Relaxed structures: Fm-3m TaC(100) on Fm-3m Cu(100)

8 cells of TaC(100) on 13 of Cu(100), with [010] along [015]; the film is strained by +2.1% and +2.1% in the plane and −0.4% along its normal. The learned potential PET-MAD placed the film on the substrate, for up to three pairs of terminations. DFT then relaxed up to 6 Å on each side of the interface, with the rest of the substrate held and the rest of the film rigid, and the same atoms of each slab alone.

The interface (48 C, 91 Cu and 48 Ta atoms), relaxed in r2SCAN+rVV10:
187
Lattice="-7.5718 -5.0479 0 5.0479 -7.5718 0 0 0 38.4" pbc="T T F"
Cu -2.524 -10.097 7.287
Cu 0 -10.097 7.287
Cu -5.048 -7.573 7.287
Cu -2.524 -7.573 7.287
Cu 0 -7.573 7.287
Cu 2.524 -7.573 7.287
Cu -5.048 -5.049 7.287
Cu -2.524 -5.049 7.287
Cu 0 -5.049 7.287
Cu 2.524 -5.049 7.287
Cu -2.524 -2.525 7.287
Cu 0 -2.525 7.287
Cu 0 -0.001 7.287
Cu -1.263 -11.359 9.005
Cu -3.787 -8.835 9.005
Cu -1.263 -8.835 9.005
Cu 1.261 -8.835 9.005
Cu -6.31 -6.311 9.005
Cu -3.787 -6.311 9.005
Cu -1.263 -6.311 9.005
Cu 1.261 -6.311 9.005
Cu 3.785 -6.311 9.005
Cu -3.787 -3.787 9.005
Cu -1.263 -3.787 9.005
Cu 1.261 -3.787 9.005
Cu -1.263 -1.263 9.005
Cu -2.523 -10.095 10.783
Cu 0.001 -10.095 10.783
Cu -5.047 -7.571 10.783
Cu -2.523 -7.571 10.783
Cu 0.001 -7.571 10.783
Cu 2.525 -7.571 10.783
Cu -7.571 -5.047 10.783
Cu -5.047 -5.047 10.783
Cu -2.523 -5.047 10.783
Cu 0.001 -5.047 10.783
Cu 2.525 -5.047 10.783
Cu -2.523 -2.523 10.783
Cu 0.001 -2.523 10.783
Cu -1.262 -11.358 12.537
Cu -3.786 -8.834 12.537
Cu -1.262 -8.834 12.537
Cu 1.262 -8.834 12.537
Cu -6.31 -6.31 12.537
Cu -3.786 -6.31 12.537
Cu -1.262 -6.31 12.537
Cu 1.262 -6.31 12.537
Cu 3.786 -6.31 12.537
Cu -3.786 -3.786 12.537
Cu -1.262 -3.786 12.537
Cu 1.262 -3.786 12.537
Cu -1.262 -1.262 12.537
Cu -2.46 -10.084 14.334
Cu -2.527 -7.571 14.305
Cu -0.024 -7.641 14.291
Cu 2.558 -7.615 14.287
Cu -5.03 -7.5 14.3
Cu -2.591 -5.061 14.341
Cu -7.524 -5.037 14.322
Cu -0.044 -5.047 14.285
Cu 2.565 -5.037 14.287
Cu -2.562 -2.544 14.322
Cu -0.028 -2.482 14.288
Cu 0.009 -10.134 14.382
Cu -5.055 -5.018 14.393
Cu 1.255 -6.378 15.874
Cu 1.262 -3.702 15.902
Cu -3.744 -8.779 16.04
Cu -1.311 -6.359 16.04
Cu 3.888 -6.314 16.019
Cu -1.353 -3.787 16.035
Cu 1.281 -8.901 16.146
Cu -1.254 -1.268 16.077
Cu -1.213 -8.84 16.19
Cu -3.843 -6.314 16.219
Cu -6.335 -6.246 16.188
Cu -1.234 -11.317 16.311
Cu -3.805 -3.831 16.314
Cu 2.471 -5.096 17.474
Cu 0.07 -5.015 17.496
Cu 2.543 -7.505 17.694
Cu -0.045 -2.598 17.76
Cu -5.207 -7.781 17.928
Cu -2.514 -7.582 17.887
Cu 0.14 -7.389 17.86
Cu -2.674 -9.981 17.992
Cu 4.923 -7.507 18.032
Cu -2.361 -5.166 18.01
Cu -2.423 -2.551 18.008
Cu 0.06 -9.961 18.108
Cu -5.099 -5.156 18.117
C -2.799 -9.114 19.974
C 4.147 -7.248 19.999
C 0.931 -6.599 19.965
C -2.179 -5.928 19.992
C 1.637 -3.394 19.965
C -1.548 -2.759 19.983
C 0.311 -9.729 20.078
Ta 2.203 -8.457 20.149
C -5.321 -5.316 20.087
Ta 2.873 -5.319 20.068
Ta -0.304 -4.681 20.11
Ta -3.464 -4.004 20.14
Ta -1.537 -11.044 20.171
Ta -0.954 -7.887 20.194
Ta -4.026 -7.15 20.173
Ta 0.388 -1.547 20.184
C 2.865 -5.321 22.217
C -0.283 -4.678 22.232
C -1.559 -11.002 22.273
Ta 0.393 -9.798 22.29
Ta -2.9 -9.164 22.271
C 2.233 -8.462 22.258
C -0.924 -7.838 22.274
C -4.063 -7.21 22.27
Ta 4.064 -7.134 22.264
Ta 1.045 -6.511 22.253
Ta -2.213 -5.849 22.278
Ta -5.247 -5.266 22.296
C -3.434 -4.042 22.265
Ta 1.66 -3.51 22.253
Ta -1.614 -2.839 22.267
C 0.348 -1.537 22.269
Ta 2.213 -8.459 24.446
Ta -0.897 -7.848 24.432
Ta -4.089 -7.201 24.446
Ta 2.848 -5.302 24.449
Ta -0.264 -4.694 24.432
Ta 0.371 -1.54 24.432
Ta -1.527 -11.002 24.45
C 0.339 -9.719 24.489
C -2.805 -9.099 24.473
C 4.139 -7.218 24.473
C 0.964 -6.585 24.469
C -2.169 -5.949 24.477
C -5.343 -5.324 24.492
Ta -3.46 -4.041 24.467
C 1.607 -3.409 24.469
C -1.541 -2.782 24.475
C -1.548 -10.993 26.689
Ta 0.345 -9.731 26.689
Ta -2.81 -9.1 26.689
C 2.237 -8.469 26.689
C -0.917 -7.838 26.689
C -4.072 -7.207 26.689
Ta 4.13 -7.207 26.689
Ta 0.976 -6.576 26.689
Ta -2.179 -5.945 26.689
Ta -5.334 -5.314 26.689
C 2.869 -5.314 26.689
C -0.286 -4.683 26.689
C -3.441 -4.052 26.689
Ta 1.607 -3.421 26.689
Ta -1.548 -2.79 26.689
C 0.345 -1.528 26.689
Ta -1.548 -10.994 28.852
C 0.346 -9.732 28.923
C -2.809 -9.101 28.923
Ta 2.238 -8.47 28.852
Ta -0.917 -7.839 28.852
Ta -4.072 -7.208 28.852
C 4.132 -7.208 28.923
C 0.977 -6.577 28.923
C -2.178 -5.947 28.923
C -5.333 -5.316 28.923
Ta 2.869 -5.315 28.852
Ta -0.286 -4.684 28.852
Ta -3.44 -4.053 28.852
C 1.608 -3.422 28.923
C -1.547 -2.792 28.923
Ta 0.345 -1.53 28.852
Ta 0.348 -9.729 30.97
Ta -2.806 -9.098 30.97
Ta 4.134 -7.205 30.97
Ta 0.979 -6.574 30.97
Ta -2.175 -5.943 30.97
Ta -5.33 -5.312 30.97
Ta 1.61 -3.419 30.97
Ta -1.544 -2.788 30.97
C -1.545 -10.993 31.179
C 2.241 -8.469 31.179
C -0.914 -7.838 31.179
C -4.069 -7.207 31.179
C 2.872 -5.314 31.179
C -0.283 -4.683 31.179
C -3.438 -4.052 31.179
C 0.348 -1.528 31.179

The strained slab of Fm-3m TaC(100) alone (48 C and 48 Ta atoms), relaxed in r2SCAN+rVV10:
96
Lattice="-7.5718 -5.0479 0 5.0479 -7.5718 0 0 0 25.6" pbc="T T F"
C 0.351 -9.759 7.22
C -2.804 -9.128 7.22
C 4.137 -7.236 7.22
C 0.982 -6.605 7.22
C -2.173 -5.973 7.22
C -5.328 -5.343 7.22
C 1.613 -3.45 7.22
C -1.542 -2.819 7.22
Ta -1.542 -11.021 7.394
Ta 2.244 -8.497 7.394
Ta -0.911 -7.866 7.394
Ta -4.066 -7.235 7.394
Ta 2.875 -5.343 7.394
Ta -0.28 -4.712 7.394
Ta -3.435 -4.081 7.394
Ta 0.351 -1.557 7.394
C -1.542 -11.022 9.454
Ta 0.351 -9.76 9.506
Ta -2.804 -9.129 9.506
C 2.244 -8.498 9.454
C -0.911 -7.867 9.454
C -4.066 -7.236 9.454
Ta 4.136 -7.236 9.506
Ta 0.982 -6.605 9.506
Ta -2.173 -5.974 9.506
Ta -5.328 -5.343 9.506
C 2.874 -5.343 9.454
C -0.28 -4.712 9.454
C -3.435 -4.081 9.454
Ta 1.613 -3.45 9.506
Ta -1.542 -2.819 9.506
C 0.351 -1.557 9.454
Ta -1.541 -11.019 11.655
C 0.352 -9.757 11.698
C -2.803 -9.126 11.698
Ta 2.244 -8.495 11.655
Ta -0.91 -7.864 11.655
Ta -4.065 -7.233 11.655
C 4.138 -7.232 11.698
C 0.983 -6.602 11.698
C -2.172 -5.971 11.698
C -5.327 -5.34 11.698
Ta 2.876 -5.34 11.655
Ta -0.279 -4.709 11.655
Ta -3.434 -4.078 11.655
C 1.614 -3.447 11.698
C -1.541 -2.816 11.698
Ta 0.352 -1.554 11.655
C -1.542 -11.021 13.903
Ta 0.351 -9.759 13.903
Ta -2.804 -9.128 13.903
C 2.244 -8.497 13.903
C -0.911 -7.866 13.903
C -4.066 -7.235 13.903
Ta 4.137 -7.235 13.903
Ta 0.982 -6.604 13.903
Ta -2.173 -5.973 13.903
Ta -5.328 -5.342 13.903
C 2.875 -5.342 13.903
C -0.28 -4.711 13.903
C -3.435 -4.08 13.903
Ta 1.613 -3.449 13.903
Ta -1.542 -2.818 13.903
C 0.351 -1.556 13.903
Ta -1.541 -11.023 16.067
C 0.352 -9.761 16.138
C -2.803 -9.13 16.138
Ta 2.244 -8.499 16.067
Ta -0.91 -7.868 16.067
Ta -4.065 -7.237 16.067
C 4.138 -7.237 16.138
C 0.983 -6.606 16.138
C -2.172 -5.975 16.138
C -5.327 -5.344 16.138
Ta 2.875 -5.344 16.067
Ta -0.279 -4.713 16.067
Ta -3.434 -4.082 16.067
C 1.614 -3.451 16.138
C -1.541 -2.82 16.138
Ta 0.352 -1.558 16.067
Ta 0.355 -9.757 18.185
Ta -2.8 -9.126 18.185
Ta 4.141 -7.233 18.185
Ta 0.986 -6.602 18.185
Ta -2.169 -5.971 18.185
Ta -5.324 -5.34 18.185
Ta 1.617 -3.447 18.185
Ta -1.538 -2.816 18.185
C -1.539 -11.021 18.394
C 2.247 -8.497 18.394
C -0.907 -7.866 18.394
C -4.062 -7.235 18.394
C 2.878 -5.342 18.394
C -0.276 -4.711 18.394
C -3.431 -4.08 18.394
C 0.355 -1.556 18.394
